Relaxed structures: P42/mnm TiO2(110) on R-3m CuRhO2(10-14)

1 cell of TiO2(110) on 1 of CuRhO2(10-14), with [001] along [1-210]; the film is strained by +3.9% and +3.4% in the plane and −1.3% along its normal. The learned potential PET-MAD placed the film on the substrate, for up to three pairs of terminations. DFT then relaxed up to 6 Å on each side of the interface, with the rest of the substrate held and the rest of the film rigid, and the same atoms of each slab alone.

The interface (10 Cu, 44 O, 10 Rh and 12 Ti atoms), relaxed in r2SCAN+rVV10:
76
Lattice="3.0719 0 0 0 6.7063 0 0 0 56" pbc="T T F"
O 3.069 3.309 7.353
Rh 1.532 3.411 8.445
Cu 1.534 1.103 9.039
O 1.535 6.052 9.471
O 3.069 3.777 9.781
Rh 3.071 5.554 10.651
Cu 3.068 2.244 10.787
O 3.071 0.627 11.678
O 1.536 5.114 11.973
Rh 1.536 0.21 12.938
Cu 1.536 3.563 12.938
O 1.536 2.011 13.905
O 0 6.521 14.229
Rh 0 1.617 15.195
Cu 0 4.97 15.195
O 0 3.418 16.163
O 1.536 1.222 16.486
Rh 1.536 3.024 17.453
Cu 1.536 6.377 17.453
O 1.536 4.825 18.42
O 0 2.629 18.744
Cu 0 1.078 19.711
Rh 0 4.431 19.711
O 0 6.233 20.678
O 1.536 4.036 21.002
Cu 1.536 2.485 21.969
Rh 1.536 5.838 21.969
O 1.536 0.933 22.936
O 0 5.444 23.26
Rh 0 0.541 24.224
Cu 0.001 3.887 24.198
O 0.001 2.352 25.17
O 1.536 0.155 25.516
Rh 1.537 1.959 26.459
Cu 1.537 5.343 26.539
O 1.538 3.768 27.462
O 0.001 1.516 27.721
Cu 0.003 6.598 28.623
Rh 0.002 3.284 28.725
O 0.004 5.11 29.725
O 1.538 2.587 29.784
O 0.003 0.772 31.337
Ti 1.54 1.905 31.482
Ti 0.009 5.127 31.558
O 0.003 3.34 31.79
O 1.546 5.476 32.587
O 1.527 1.939 33.486
Ti 3.046 2.187 34.64
O 3.021 4.078 34.625
Ti 1.66 5.484 34.684
O 0.016 6.619 34.662
O 1.535 2.042 35.898
O 1.535 5.393 36.624
O 3.07 0.746 37.862
Ti 1.536 2.043 37.864
O 0 3.337 37.864
Ti 3.071 5.396 37.863
O 1.535 5.395 39.101
O 1.535 2.04 39.827
Ti 3.071 2.043 41.066
O 3.07 4.099 41.065
Ti 1.536 5.396 41.066
O 0 6.69 41.066
O 1.535 2.042 42.303
O 1.535 5.393 43.03
O 3.07 0.699 44.233
Ti 3.07 5.63 44.166
Ti 1.54 2.222 44.343
O 0.001 3.337 44.278
O 1.542 5.427 45.505
O 1.52 2 46.172
Ti 1.511 5.389 47.302
Ti 0.19 2.049 47.647
O 0.106 4.107 47.572
O 0.085 6.601 47.607
O 1.639 2.022 48.667

The strained slab of P42/mnm TiO2(110) alone (24 O and 12 Ti atoms), relaxed in r2SCAN+rVV10:
36
Lattice="3.0719 0 0 0 6.7063 0 0 0 32" pbc="T T F"
O 1.626 5.375 6.803
Ti 0.167 5.422 7.819
O 0.082 0.757 7.887
O 0.065 3.242 7.862
Ti 1.54 2.045 8.154
O 1.521 5.368 9.291
O 1.55 2.067 9.952
Ti 1.546 5.573 11.12
O 0.001 4.057 11.228
O 0.004 6.69 11.193
Ti 0.008 2.274 11.291
O 1.54 2.046 12.432
O 1.54 5.398 13.159
O 0.003 0.75 14.396
Ti 1.541 2.047 14.398
O 0.005 3.342 14.398
Ti 0.004 5.401 14.398
O 1.54 5.4 15.635
O 1.54 2.045 16.362
Ti 0.004 2.047 17.601
O 0.003 4.103 17.599
Ti 1.541 5.4 17.601
O 0.005 6.695 17.601
O 1.54 2.046 18.838
O 1.54 5.398 19.565
Ti 0.003 5.634 20.701
O 0.003 0.703 20.768
O 0.006 3.341 20.813
Ti 1.545 2.227 20.878
O 1.547 5.431 22.04
O 1.525 2.005 22.707
Ti 1.516 5.394 23.837
O 0.111 4.111 24.107
O 0.09 6.605 24.142
Ti 0.195 2.054 24.182
O 1.644 2.026 25.202
